Relaxed surfaces of Sb8Te3 (R-3m)

Miller indices refer to the conventional cell with roughly a = 4.4 Å, c = 64.8 Å. A slab's termination, or an adsorbate's site, needn't be the most stable one. Unless it was free, the lattice is the bulk crystal's, which may come from another functional.

A (0001) slab (8 Sb and 3 Te atoms), relaxed in r2SCAN+D4 with the first 5 atoms held:
11
Lattice="4.3122 0 0 -2.1561 3.7345 0 0 0 33.3931" pbc="T T F"
Sb 0 0 12.503
Sb 2.156 1.245 14.839
Sb 0 2.49 16.356
Te 0 0 18.958
Sb 2.156 1.245 20.647
Sb 0 0 7.129
Sb 2.156 1.245 8.644
Sb 0 2.49 10.998
Te 0 2.49 22.6
Sb 0 0 24.579
Te 2.156 1.245 26.24

A (01-18) slab (64 Sb and 24 Te atoms), relaxed in r2SCAN+D4 with the first 30 atoms held:
88
Lattice="8.6243 0 0 0 23.8901 0 0 0 27.8581" pbc="T T F"
Sb 2.156 13.198 11.823
Sb 6.468 13.198 11.823
Sb 0 10.556 11.981
Sb 4.312 10.556 11.981
Sb 2.156 8.664 12.483
Sb 6.468 8.664 12.483
Sb 0 6.022 12.641
Sb 4.312 6.022 12.641
Sb 2.156 4.124 13.14
Sb 6.468 4.124 13.14
Te 0 1.24 13.186
Te 4.312 1.24 13.186
Sb 2.156 23.076 13.614
Sb 6.468 23.076 13.614
Te 0 20.777 13.929
Te 4.312 20.777 13.929
Sb 2.156 18.478 14.244
Sb 6.468 18.478 14.244
Sb 2.156 13.539 14.718
Sb 6.468 13.539 14.718
Te 0 16.424 14.672
Te 4.312 16.424 14.672
Sb 0 11.641 15.217
Sb 4.312 11.641 15.217
Sb 2.156 8.999 15.375
Sb 6.468 8.999 15.375
Sb 0 7.108 15.877
Sb 4.312 7.108 15.877
Sb 2.156 4.466 16.035
Sb 6.468 4.466 16.035
Te 0 0.377 7.244
Sb 2.049 22.127 7.511
Sb 6.575 22.127 7.511
Te 0 20.169 7.662
Te 4.312 19.904 7.846
Sb 2.149 17.034 8.303
Sb 6.475 17.034 8.303
Sb 0 15.101 8.586
Sb 4.312 15.154 8.585
Sb 2.159 12.388 8.886
Sb 6.465 12.388 8.886
Sb 0 10.516 9.071
Sb 4.312 10.509 9.068
Sb 2.157 7.803 9.547
Sb 6.468 7.803 9.547
Sb 0 5.935 9.74
Sb 4.312 5.931 9.738
Te 2.162 3.063 9.856
Te 6.463 3.063 9.856
Sb 0 1.08 10.086
Sb 4.312 1.209 10.231
Te 2.149 22.483 10.52
Te 6.476 22.483 10.52
Sb 4.312 20.145 10.66
Sb 0 20.319 10.886
Te 2.137 18.042 11.036
Te 6.487 18.042 11.036
Sb 0 15.133 11.45
Sb 4.312 15.159 11.489
Sb 0 2.504 16.369
Sb 4.312 2.531 16.408
Te 2.175 23.512 16.822
Te 6.449 23.512 16.822
Sb 4.312 21.235 16.972
Sb 0 21.408 17.198
Te 2.163 19.071 17.338
Te 6.461 19.071 17.338
Sb 0 16.455 17.627
Sb 4.312 16.583 17.772
Te 2.15 14.6 18.003
Te 6.474 14.6 18.003
Sb 0 11.732 18.12
Sb 4.312 11.728 18.118
Sb 2.155 9.86 18.312
Sb 6.469 9.86 18.312
Sb 4.312 7.147 18.787
Sb 0 7.154 18.79
Sb 2.153 5.275 18.972
Sb 6.472 5.275 18.972
Sb 0 2.509 19.273
Sb 4.312 2.562 19.273
Sb 2.163 0.629 19.555
Sb 6.461 0.629 19.555
Te 0 21.65 20.012
Te 4.312 21.385 20.196
Sb 2.263 19.426 20.347
Sb 6.362 19.426 20.347
Te 4.312 17.286 20.614

A (01-15) slab (24 Sb and 9 Te atoms), relaxed in r2SCAN+D4 with the first 13 atoms held:
33
Lattice="4.3122 0 0 2.1561 22.5899 0 0 0 25.4947" pbc="T T F"
Te 4.312 21.637 10.73
Sb 2.156 9.636 11.175
Sb 2.156 19.671 11.461
Sb 4.312 7.047 11.728
Te 4.312 17.445 12.118
Sb 2.156 5.253 12.509
Sb 2.156 15.22 12.775
Sb 4.312 2.665 13.062
Te 4.312 13.253 13.507
Sb 2.156 0.863 13.84
Sb 2.156 10.408 13.986
Te 2.156 20.608 14.32
Sb 4.312 8.607 14.765
Te 4.312 0.337 7.297
Sb 4.313 21.057 7.906
Sb 2.156 8.542 8.438
Sb 4.312 6.682 8.83
Te 2.156 18.613 8.76
Sb 4.313 16.366 9.265
Sb 2.156 3.956 9.744
Te 2.156 14.38 9.924
Sb 4.312 2.073 10.117
Sb 4.312 11.475 10.593
Sb 4.311 18.476 15.05
Sb 2.156 5.836 15.566
Te 2.156 16.392 15.644
Sb 4.312 3.948 15.876
Sb 4.311 13.958 16.375
Sb 2.156 1.118 16.69
Te 2.156 12.054 16.86
Sb 2.156 21.783 16.966
Sb 4.312 8.952 17.657
Sb 2.156 7.13 18.229

A (01-15) slab (24 Sb and 9 Te atoms), relaxed in r2SCAN+D4 with the first 13 atoms held:
33
Lattice="4.3122 0 0 2.1561 22.5899 0 0 0 24.9038" pbc="T T F"
Sb 2.156 0.863 10.584
Sb 2.156 10.408 10.73
Te 2.156 20.608 11.064
Sb 4.312 8.607 11.509
Sb 4.312 18.642 11.795
Sb 2.156 6.018 12.062
Te 2.156 16.416 12.452
Sb 4.312 4.224 12.842
Sb 4.312 14.191 13.109
Sb 2.156 1.636 13.395
Te 2.156 12.224 13.84
Sb 2.156 22.424 14.174
Sb 4.312 9.379 14.32
Sb 4.313 11.918 7.459
Te 4.313 21.873 7.575
Sb 2.157 10.008 7.896
Sb 2.16 20.066 8.218
Sb 4.313 7.276 8.782
Sb 2.157 5.441 9.147
Te 4.312 17.544 9.16
Sb 2.158 15.336 9.517
Sb 4.314 2.676 9.998
Te 4.311 13.219 9.985
Sb 2.154 7.567 14.906
Te 4.314 19.614 14.919
Sb 2.155 17.497 15.387
Te 4.313 15.289 15.743
Sb 4.311 4.801 15.757
Sb 2.155 2.967 16.122
Sb 2.152 12.767 16.686
Sb 4.312 0.234 17.008
Te 4.311 10.96 17.329
Sb 4.311 20.914 17.444

A (0 2 -2 13) slab (48 Sb and 18 Te atoms), relaxed in r2SCAN+D4 with the first 28 atoms held:
66
Lattice="4.3122 0 0 2.1561 46.3479 0 0 0 25.2825" pbc="T T F"
Sb 2.156 28.188 10.504
Te 2.156 42.812 10.639
Te 4.312 11.715 11.009
Sb 4.312 26.339 11.144
Sb 4.312 40.794 11.216
Sb 2.156 8.842 11.266
Sb 2.156 23.715 11.495
Te 2.156 38.525 11.699
Sb 4.312 6.986 11.903
Sb 4.312 21.859 12.131
Sb 4.312 36.255 12.182
Sb 2.156 4.362 12.254
Te 2.156 18.986 12.389
Te 2.156 34.237 12.758
Sb 4.312 2.513 12.893
Sb 4.312 16.968 12.966
Sb 4.312 31.364 13.016
Sb 4.312 46.237 13.244
Te 2.156 14.699 13.449
Sb 2.156 29.508 13.653
Sb 4.312 12.429 13.931
Sb 2.156 44.381 13.881
Sb 4.312 26.884 14.004
Te 4.312 41.508 14.139
Te 2.156 10.411 14.508
Sb 2.156 25.035 14.643
Sb 2.156 39.49 14.716
Sb 4.312 7.538 14.766
Te 4.312 44.366 7.292
Sb 2.156 42.479 7.781
Sb 4.312 10.752 8.286
Sb 4.312 25.411 8.297
Sb 2.156 8.81 8.413
Te 4.312 39.98 8.463
Sb 2.156 23.533 8.599
Sb 2.156 37.692 8.787
Sb 4.312 5.967 9.05
Te 4.312 20.484 9.197
Te 4.312 35.675 9.189
Sb 2.156 4.12 9.256
Sb 2.156 18.539 9.448
Sb 4.312 1.417 9.921
Sb 2.156 33.026 9.883
Te 4.312 16.049 10.061
Sb 4.312 31.133 10.18
Sb 4.312 45.906 10.244
Sb 2.156 13.886 10.452
Te 4.312 37.251 15.024
Sb 4.312 22.125 15.118
Sb 2.156 5.661 15.154
Sb 2.156 20.232 15.435
Sb 2.156 34.767 15.751
Sb 4.312 2.818 15.869
Te 4.312 17.56 15.917
Sb 2.156 0.958 16.058
Te 4.312 32.901 16.184
Sb 2.156 15.532 16.383
Sb 2.156 29.818 16.573
Te 4.312 13.279 16.689
Sb 2.156 44.429 16.738
Sb 4.312 27.954 16.827
Sb 4.312 42.49 16.873
Sb 2.156 10.757 17.373
Sb 2.156 25.089 17.552
Te 4.312 8.884 17.863
Sb 4.312 23.209 17.857

A (0 2 -2 13) slab (48 Sb and 18 Te atoms), relaxed in r2SCAN+D4 with the first 28 atoms held:
66
Lattice="4.3122 0 0 2.1561 46.3479 0 0 0 26.2702" pbc="T T F"
Te 4.312 37.221 11.072
Sb 2.156 5.682 11.276
Sb 2.156 20.555 11.504
Sb 4.312 3.058 11.627
Sb 2.156 34.951 11.555
Te 4.312 17.682 11.762
Te 4.312 32.934 12.131
Sb 2.156 1.209 12.266
Sb 2.156 15.664 12.339
Sb 2.156 30.06 12.389
Sb 2.156 44.933 12.617
Te 4.312 13.395 12.822
Sb 4.312 28.204 13.026
Sb 2.156 11.125 13.304
Sb 4.312 43.077 13.254
Sb 2.156 25.58 13.377
Te 2.156 40.204 13.512
Te 4.312 9.108 13.881
Sb 4.312 23.731 14.016
Sb 2.156 6.234 14.139
Sb 4.312 38.186 14.089
Sb 2.156 21.108 14.367
Te 2.156 35.917 14.571
Sb 4.312 4.378 14.776
Sb 4.312 19.251 15.004
Sb 2.156 1.754 15.126
Sb 4.312 33.647 15.054
Te 2.156 16.378 15.262
Sb 2.156 9.331 7.514
Sb 4.312 7.408 7.846
Te 2.156 19.188 8.362
Sb 2.156 4.654 8.475
Sb 4.312 2.793 8.695
Sb 4.312 17.343 8.882
Sb 2.156 0.12 9.372
Sb 4.312 31.957 9.393
Sb 2.156 30.02 9.521
Te 2.156 14.779 9.579
Sb 2.156 44.629 9.693
Sb 4.312 12.572 9.79
Te 2.156 10.437 10.124
Te 4.312 41.538 10.106
Sb 4.312 27.139 10.213
Sb 2.156 25.279 10.398
Sb 2.156 39.647 10.523
Sb 4.312 7.566 10.716
Sb 4.312 22.426 11.109
Te 2.156 31.534 15.516
Sb 2.156 46.231 15.494
Sb 4.312 14.245 15.77
Te 2.156 12.045 16.03
Sb 4.312 28.517 16.021
Sb 4.312 43.296 16.102
Sb 2.156 26.661 16.355
Sb 2.156 41.412 16.382
Sb 4.312 9.431 16.767
Sb 4.312 23.969 17.01
Te 4.312 38.716 17.013
Te 2.156 7.58 17.249
Sb 2.156 22.123 17.221
Sb 2.156 36.693 17.505
Te 4.312 34.431 17.815
Sb 4.312 19.305 17.856
Sb 2.156 17.357 17.971
Sb 2.156 31.885 18.39
Te 4.312 30.026 18.945

A (02-27) slab (48 Sb and 18 Te atoms), relaxed in r2SCAN+D4 with the first 28 atoms held:
66
Lattice="4.3122 0 0 2.1561 44.2965 0 0 0 26.8807" pbc="T T F"
Sb 2.156 9.182 11.148
Sb 2.156 35.23 11.296
Sb 4.312 17.412 11.53
Sb 4.312 43.523 11.69
Sb 2.156 25.705 11.924
Sb 4.312 7.457 12.071
Sb 4.312 33.498 12.218
Te 2.156 15.511 12.418
Te 2.156 41.358 12.525
Te 4.312 22.908 12.632
Sb 2.156 4.922 12.832
Sb 2.156 30.963 12.979
Sb 4.312 12.715 13.126
Sb 4.312 39.193 13.36
Sb 2.156 21.007 13.52
Sb 4.312 3.189 13.754
Sb 4.312 29.238 13.902
Sb 2.156 10.982 14.048
Te 2.156 37.292 14.248
Te 4.312 18.842 14.356
Te 2.156 0.393 14.463
Sb 2.156 26.703 14.663
Sb 4.312 8.447 14.809
Sb 4.312 34.496 14.957
Sb 2.156 16.678 15.191
Sb 2.156 42.788 15.351
Sb 4.312 24.97 15.585
Sb 2.156 6.722 15.733
Te 2.156 2.149 7.306
Sb 4.312 0.415 8.137
Te 2.156 23.809 9.042
Te 4.312 42.28 9.116
Sb 4.312 6.044 9.393
Sb 4.312 32.13 9.599
Sb 4.312 22.062 9.842
Sb 2.156 40.046 9.81
Sb 2.156 14.025 9.896
Sb 2.156 4.214 9.992
Sb 2.156 30.307 10.133
Sb 4.312 12.128 10.346
Te 4.312 38.094 10.541
Te 4.312 1.245 10.938
Te 2.156 19.635 10.986
Sb 4.312 27.56 11.334
Sb 2.156 32.724 15.764
Te 4.312 14.716 16.029
Te 4.312 40.605 16.052
Te 2.156 22.213 16.548
Sb 4.312 3.812 16.616
Sb 2.156 11.778 16.885
Sb 4.312 30.082 16.909
Sb 2.156 38.266 16.989
Sb 2.156 1.908 17.089
Sb 4.312 20.127 17.188
Sb 4.312 9.947 17.436
Sb 2.156 28.245 17.402
Te 4.312 36.397 17.679
Te 2.156 17.989 17.786
Sb 4.312 25.575 18.386
Sb 2.156 7.166 18.633
Sb 2.156 33.375 18.613
Sb 4.312 15.563 18.838
Sb 2.156 23.708 18.972
Sb 4.312 5.364 19.21
Sb 4.312 31.643 19.413
Te 2.156 13.873 19.712

A (0 1 -1 11) slab (32 Sb and 12 Te atoms), relaxed in r2SCAN+D4 with the first 22 atoms held:
44
Lattice="4.3122 0 0 2.1561 25.6722 0 0 0 24.1059" pbc="T T F"
Sb 2.156 0.467 10.299
Te 4.312 12.158 10.313
Sb 4.312 21.552 10.35
Sb 4.312 16.971 10.404
Sb 2.156 5.425 10.482
Te 4.312 7.745 10.474
Sb 2.156 10.066 10.465
Sb 2.156 24.192 10.543
Te 4.312 3.332 10.634
Sb 2.156 15.024 10.648
Sb 2.156 19.611 10.597
Te 2.156 10.167 13.472
Sb 2.156 19.56 13.509
Sb 2.156 24.147 13.458
Sb 4.312 3.433 13.641
Te 2.156 5.753 13.632
Sb 4.312 8.074 13.624
Sb 2.156 14.979 13.563
Sb 4.312 22.2 13.702
Te 2.156 1.34 13.793
Sb 4.312 13.032 13.807
Sb 4.312 17.619 13.756
Sb 4.312 7.631 7.445
Sb 4.31 12.372 7.431
Te 2.153 14.339 7.358
Sb 2.156 0.856 7.481
Te 2.155 5.514 7.54
Te 2.155 9.852 7.485
Sb 4.313 17.243 7.521
Sb 4.311 21.871 7.464
Sb 2.155 23.753 7.544
Sb 4.312 2.792 7.61
Sb 2.157 19.126 7.578
Sb 2.156 10.706 16.496
Sb 2.155 20.045 16.527
Te 4.313 3.647 16.621
Te 4.313 7.984 16.566
Sb 4.312 12.643 16.624
Sb 2.157 15.418 16.562
Sb 4.313 17.3 16.642
Sb 4.311 21.927 16.585
Sb 2.158 1.127 16.675
Sb 2.157 5.868 16.661
Te 2.159 24.832 16.748

A (1 1 -2 12) slab (48 Sb and 18 Te atoms), relaxed in r2SCAN+D4:
66
Lattice="7.4689 0 0 2.4896 23.3654 0 0 0 26.9917" pbc="T T F"
Te 7.689 17.122 7.098
Sb 5.292 18.384 7.591
Sb 8.651 12.101 7.851
Sb 2.552 7.881 8.265
Te 2.531 20.418 8.528
Sb 6.459 13.747 8.603
Sb 3.866 3.424 8.945
Te 3.874 16.318 8.881
Sb 7.809 9.433 9.122
Sb 7.655 22.245 9.255
Sb 1.507 5.061 9.462
Sb 8.939 17.932 9.554
Sb 4.952 11.432 9.66
Te 2.822 0.842 9.839
Sb 6.116 6.952 10.174
Sb 2.497 12.798 10.249
Te 6.279 19.551 10.396
Sb 3.76 8.408 10.741
Sb 7.486 2.723 10.817
Te 7.468 15.155 10.948
Sb 3.686 21.266 11.153
Sb 5.061 4.071 11.449
Sb 1.182 10.556 11.695
Sb 5.099 16.822 11.671
Te 8.669 22.732 11.804
Sb 2.361 6.114 12.029
Sb 6.186 11.978 12.168
Te 2.573 18.744 12.513
Sb 3.625 1.715 12.602
Sb 7.418 7.565 12.603
Te 3.761 14.442 13.109
Sb 7.271 20.303 13.138
Sb 1.269 3.235 13.301
Sb 4.955 9.784 13.69
Sb 8.912 16.082 13.853
Te 4.952 21.943 13.882
Sb 6.275 5.455 14.389
Sb 2.599 11.305 14.39
Te 6.14 17.641 14.479
Sb 7.507 1.042 14.824
Sb 3.863 6.906 14.963
Te 7.514 13.653 15.188
Sb 5.042 2.464 15.297
Sb 3.614 19.563 15.321
Sb 1.163 8.949 15.543
Sb 5.028 15.119 15.838
Te 8.715 21.23 16.044
Sb 6.207 10.297 16.174
Sb 2.464 4.612 16.251
Te 2.434 16.834 16.596
Sb 3.727 0.222 16.743
Sb 7.577 6.068 16.818
Te 3.402 12.178 17.153
Sb 1.272 1.588 17.332
Sb 7.244 18.454 17.438
Sb 4.717 7.958 17.53
Sb 8.528 14.14 17.737
Sb 5.884 3.587 17.87
Sb 2.358 9.596 18.047
Te 4.84 20.067 18.11
Sb 9.723 22.638 18.389
Te 6.183 15.967 18.464
Sb 3.672 5.139 18.727
Sb 5.042 0.918 19.141
Sb 3.422 18.001 19.401
Te 8.494 19.263 19.894

A (1 1 -2 12) slab (72 Sb and 27 Te atoms), relaxed in r2SCAN+D4:
99
Lattice="7.4689 0 0 2.4896 23.3654 0 0 0 33.0033" pbc="T T F"
Te 7.467 16.807 6.767
Sb 5.105 18.15 7.519
Te 2.285 20.096 8.088
Sb 8.696 11.718 8.272
Sb 2.399 7.473 8.549
Sb 7.458 9.033 8.506
Te 3.689 15.969 8.641
Sb 3.718 3.506 8.729
Sb 6.454 13.509 8.652
Sb 1.145 4.811 8.834
Sb 7.153 22.481 8.98
Sb 8.749 17.595 9.167
Te 2.595 0.966 9.323
Sb 5.073 11.357 10.013
Te 6.066 19.205 10.076
Sb 6.221 7.152 10.361
Sb 2.588 12.723 10.562
Sb 3.416 20.896 10.554
Sb 7.414 2.885 10.697
Sb 3.683 8.413 10.934
Te 7.413 15.052 10.889
Sb 4.871 4.127 11.323
Te 8.511 22.719 11.424
Sb 5.003 16.754 11.471
Sb 1.312 10.595 12.026
Te 2.41 18.659 12.061
Sb 2.458 6.218 12.352
Sb 6.29 12.022 12.529
Sb 3.648 1.832 12.627
Sb 7.431 7.659 12.901
Sb 7.304 20.492 12.997
Sb 1.188 3.287 13.243
Te 3.811 14.385 13.455
Te 4.837 21.939 13.531
Sb 5.048 9.811 13.922
Sb 8.783 15.79 13.939
Te 6.128 17.688 14.132
Sb 6.192 5.429 14.271
Sb 2.563 11.24 14.533
Sb 7.384 1.038 14.568
Sb 3.653 19.609 14.81
Sb 3.707 6.836 14.864
Sb 4.897 2.439 15.172
Te 7.587 13.667 15.452
Te 8.592 21.111 15.523
Sb 1.318 9.023 15.905
Sb 5.066 15.294 15.897
Sb 2.487 4.602 16.215
Sb 3.667 0.207 16.545
Sb 6.291 10.425 16.458
Te 2.49 16.999 16.502
Sb 7.472 6.031 16.788
Sb 1.171 1.609 17.098
Sb 7.382 18.703 17.106
Te 3.856 12.886 17.481
Te 4.861 20.331 17.552
Sb 5.061 8.193 17.831
Sb 6.252 3.796 18.139
Sb 8.795 14.389 18.193
Sb 2.574 9.594 18.435
Sb 9.885 22.757 18.47
Sb 3.766 5.203 18.732
Te 6.32 16.31 18.871
Sb 4.911 0.822 19.081
Sb 3.665 18.208 19.064
Te 7.612 12.058 19.473
Te 8.637 19.613 19.548
Sb 1.301 7.345 19.76
Sb 5.144 13.505 20.006
Sb 2.528 2.973 20.102
Sb 6.31 8.8 20.377
Sb 6.158 21.976 20.475
Sb 7.501 4.414 20.651
Te 2.569 15.339 20.942
Sb 1.178 0.037 20.978
Sb 7.445 17.244 21.532
Te 3.937 11.278 21.579
Sb 5.088 6.505 21.68
Sb 6.275 2.219 22.069
Te 5.035 18.945 22.114
Sb 2.545 7.747 22.306
Sb 1.563 13.102 22.449
Sb 2.391 21.275 22.441
Sb 3.737 3.48 22.642
Te 6.382 14.793 22.927
Sb 7.375 22.641 22.99
Te 7.363 9.667 23.681
Sb 3.699 16.402 23.836
Sb 5.295 11.517 24.024
Sb 1.345 5.821 24.169
Sb 6.241 7.126 24.274
Te 8.76 18.029 24.362
Sb 5.995 20.489 24.352
Sb 2.5 1.599 24.497
Sb 7.559 3.16 24.454
Sb 3.752 22.279 24.731
Te 2.694 13.902 24.915
Sb 7.344 15.847 25.485
Te 4.981 17.191 26.236

A (1 1 -2 12) slab (72 Sb and 27 Te atoms), relaxed in r2SCAN+D4:
99
Lattice="7.4689 0 0 2.4896 23.3654 0 0 0 33.0033" pbc="T T F"
Te 7.516 16.817 6.848
Sb 5.141 18.151 7.594
Sb 8.684 11.7 8.226
Te 2.329 20.1 8.164
Sb 2.407 7.47 8.532
Sb 7.457 9.011 8.493
Sb 3.731 3.498 8.749
Sb 6.473 13.496 8.661
Te 3.733 15.973 8.753
Sb 1.166 4.81 8.852
Sb 7.232 22.517 9.013
Sb 8.778 17.613 9.251
Te 2.625 0.949 9.35
Sb 5.07 11.328 9.966
Te 6.113 19.235 10.127
Sb 6.217 7.118 10.345
Sb 2.582 12.69 10.517
Sb 3.448 20.926 10.63
Sb 7.434 2.873 10.71
Sb 3.693 8.393 10.922
Te 7.438 15.037 10.937
Sb 4.901 4.122 11.338
Sb 5.045 16.774 11.521
Te 8.546 22.749 11.48
Sb 1.3 10.557 11.975
Te 2.456 18.684 12.143
Sb 2.457 6.196 12.338
Sb 6.281 11.986 12.484
Sb 3.668 1.829 12.645
Sb 7.437 7.635 12.877
Sb 7.329 20.515 13.062
Sb 1.207 3.28 13.256
Te 3.805 14.38 13.387
Te 4.867 21.969 13.594
Sb 5.028 9.78 13.886
Sb 8.785 15.802 13.91
Te 6.159 17.711 14.222
Sb 6.192 5.416 14.265
Sb 2.553 11.218 14.481
Sb 7.401 1.037 14.605
Sb 3.709 6.825 14.847
Sb 3.674 19.639 14.883
Sb 4.909 2.435 15.193
Te 7.57 13.651 15.375
Te 8.622 21.149 15.579
Sb 5.056 15.282 15.848
Sb 1.301 9.01 15.871
Sb 2.485 4.602 16.223
Sb 6.278 10.422 16.415
Te 2.49 16.999 16.502
Sb 3.68 0.211 16.588
Sb 7.473 6.03 16.781
Sb 1.188 1.623 17.132
Sb 7.392 18.715 17.155
Te 3.827 12.849 17.425
Te 4.878 20.347 17.628
Sb 5.049 8.198 17.81
Sb 8.774 14.358 18.12
Sb 6.249 3.807 18.156
Sb 2.557 9.595 18.399
Sb 9.895 22.779 18.522
Sb 3.767 5.216 18.739
Te 6.289 16.287 18.781
Sb 4.931 0.852 19.117
Sb 3.663 18.196 19.094
Te 7.581 12.029 19.409
Te 8.643 19.618 19.617
Sb 1.282 7.352 19.748
Sb 5.12 13.483 19.941
Sb 2.522 2.997 20.126
Sb 6.291 8.804 20.358
Sb 6.167 22.012 20.52
Sb 7.501 4.437 20.665
Te 2.523 15.314 20.86
Sb 1.19 0.075 21.029
Te 3.902 11.249 21.524
Sb 7.403 17.224 21.482
Sb 5.058 6.51 21.666
Sb 6.266 2.239 22.081
Te 5.01 18.961 22.067
Sb 2.524 7.759 22.294
Sb 1.532 13.071 22.373
Sb 2.397 21.308 22.486
Sb 3.742 3.514 22.658
Te 6.336 14.763 22.876
Sb 7.379 22.67 23.037
Te 7.334 9.683 23.653
Sb 3.67 16.385 23.752
Sb 5.216 11.48 23.99
Sb 1.323 5.823 24.151
Sb 6.228 7.134 24.255
Te 8.716 18.024 24.25
Sb 5.975 20.501 24.342
Sb 2.502 1.621 24.51
Sb 7.552 3.162 24.472
Te 2.65 13.898 24.839
Sb 3.764 22.298 24.778
Sb 7.307 15.846 25.409
Te 4.932 17.18 26.156

A (1 1 -2 21) slab (48 Sb and 18 Te atoms), relaxed in r2SCAN+D4:
66
Lattice="7.4689 0 0 -1.2448 26.4452 0 0 0 24.9159" pbc="T T F"
Sb 0.903 2.304 7.096
Te 0.208 7.692 7.722
Sb 6.227 3.922 7.957
Sb 0.203 15.034 8.01
Sb -0.424 25.911 7.977
Te 6.551 12.452 8.095
Sb 6.325 19.228 8.309
Sb 5.013 23.797 8.393
Sb 4.821 1.578 8.65
Sb 5.268 8.798 8.739
Te 5.248 16.388 8.709
Sb 3.85 20.434 9.1
Te 3.814 6.366 9.226
Sb 4.037 13.494 9.354
Sb 2.404 2.883 9.505
Sb 2.573 24.864 9.47
Te 2.586 10.622 9.94
Sb 2.51 18.098 9.963
Sb 1.41 7.701 10.241
Sb 1.287 22.439 10.231
Sb 1.07 0.562 10.605
Te 1.422 14.799 10.594
Sb 0.068 19.308 10.884
Te -0.03 5.013 11.021
Sb 0.156 12.107 11.037
Sb 6.234 23.616 10.997
Sb 5.977 1.69 11.284
Te 6.23 9.261 11.376
Sb 6.245 16.824 11.687
Sb 4.929 21.159 11.92
Te 5.036 13.443 12.003
Sb 5.109 6.39 12.226
Sb 3.68 25.571 12.245
Sb 3.604 10.816 12.69
Sb 3.788 18.08 12.671
Te 3.678 3.763 12.913
Sb 2.54 22.492 12.996
Sb 2.468 0.382 13.229
Te 2.484 7.945 13.54
Sb 2.736 15.516 13.632
Sb 1.089 5.098 13.879
Te 1.275 12.193 13.895
Sb 1.235 20.035 13.918
Sb -0.068 24.343 14.031
Te 7.291 2.407 14.322
Sb 0.175 16.643 14.311
Sb -0.166 9.504 14.675
Sb 6.181 21.212 14.685
Te 6.128 6.584 14.976
Sb 4.959 25.553 14.953
Sb 6.309 14.323 15.411
Sb 4.896 18.787 15.446
Sb 4.677 3.711 15.562
Te 4.9 10.839 15.69
Sb 3.619 23.217 15.816
Te 3.466 0.818 16.207
Sb 3.446 8.408 16.177
Sb 3.893 15.628 16.266
Sb 2.456 19.854 16.523
Sb 1.144 24.423 16.607
Te 2.163 4.754 16.821
Sb 1.042 2.171 16.906
Sb 0.424 17.74 16.939
Sb 2.486 13.284 16.959
Te 1.036 9.513 17.194
Sb 0.342 14.902 17.82

A (01-12) slab (24 Sb and 9 Te atoms), relaxed in r2SCAN+D4 with the first 13 atoms held:
33
Lattice="4.3122 0 0 0 21.8578 0 0 0 25.1087" pbc="T T F"
Sb 0 0.811 10.548
Sb 2.156 14.373 10.85
Sb 0 6.582 11.21
Te 2.156 20.582 11.562
Sb 0 12.723 11.914
Sb 2.156 4.933 12.274
Sb 0 18.494 12.576
Sb 2.156 10.261 12.885
Te 0 2.206 13.214
Te 2.156 16.674 13.62
Sb 0 8.619 13.949
Sb 2.156 0.386 14.259
Sb 0 13.947 14.56
Sb 0 15.456 7.414
Sb 2.156 7.415 7.573
Te 0 21.215 8.047
Sb 2.156 13.661 8.078
Sb 0 5.702 8.444
Sb 2.156 19.245 8.776
Sb 0 10.961 9.332
Te 2.156 2.712 9.788
Te 0 17.163 9.81
Sb 2.156 9.153 9.957
Sb 2.156 5.901 15.101
Sb 2.156 12.146 15.318
Te 0 20.195 15.343
Sb 0 4.077 15.759
Sb 2.156 17.677 16.36
Sb 0 9.394 16.76
Te 0 15.924 17.203
Te 2.156 1.595 17.415
Sb 2.156 7.628 17.498
Sb 0 21.652 17.936

A (1 1 -2 18) slab (48 Sb and 18 Te atoms), relaxed in r2SCAN+D4 with the first 24 atoms held:
66
Lattice="7.4689 0 0 2.4896 25.2768 0 0 0 25.2417" pbc="T T F"
Sb 8.714 13.663 10.692
Sb 7.469 18.131 10.845
Sb 6.224 22.922 11.189
Sb 2.49 2.059 11.308
Sb 1.245 6.466 11.424
Te 7.469 11.109 11.68
Te 6.224 15.346 11.695
Te 4.979 19.583 11.709
Sb 3.734 24.225 11.965
Sb 7.469 3.356 12.081
Sb 6.224 7.769 12.201
Sb 4.979 12.56 12.545
Sb 3.734 17.028 12.697
Sb 2.49 21.818 13.041
Sb 6.224 0.955 13.161
Sb 4.979 5.362 13.277
Te 3.734 10.005 13.533
Te 2.49 14.242 13.547
Te 8.714 18.479 13.561
Sb 7.469 23.122 13.817
Sb 3.734 2.252 13.933
Sb 2.49 6.666 14.053
Sb 1.245 11.456 14.397
Sb 7.469 15.925 14.549
Sb 7.555 20.853 7.497
Sb 6.317 25.066 7.566
Sb 2.524 3.914 7.652
Sb 7.456 5.214 7.826
Sb 1.116 7.943 7.815
Te 6.408 18.3 7.832
Te 5.188 22.424 7.814
Te 7.477 13.215 8.095
Sb 6.292 9.56 8.184
Sb 1.526 1.237 8.546
Sb 5.187 14.543 8.832
Sb 3.874 19.266 9.115
Sb 2.441 23.84 9.417
Sb 6.176 3.201 9.511
Sb 4.991 7.513 9.59
Te 3.718 12.265 9.749
Te 2.575 16.711 9.846
Te 8.753 20.896 10.105
Sb 3.703 4.499 10.206
Sb 2.48 8.767 10.214
Sb 7.55 25.272 10.167
Sb 6.233 20.821 15.028
Sb 5.011 25.089 15.036
Sb 1.163 4.316 15.075
Te 7.43 8.692 15.136
Te 6.139 12.877 15.395
Te 4.996 17.322 15.493
Sb 7.517 1.11 15.73
Sb 3.722 22.075 15.652
Sb 6.272 5.748 15.825
Sb 4.84 10.322 16.127
Sb 3.527 15.045 16.409
Sb 4.698 3.074 16.696
Te 8.706 16.373 17.147
Sb 2.422 20.028 17.057
Te 3.526 7.164 17.428
Te 2.306 11.288 17.41
Sb 7.598 21.644 17.427
Sb 8.727 24.374 17.415
Sb 3.7 0.397 17.59
Sb 2.397 4.522 17.675
Sb 1.159 8.735 17.744
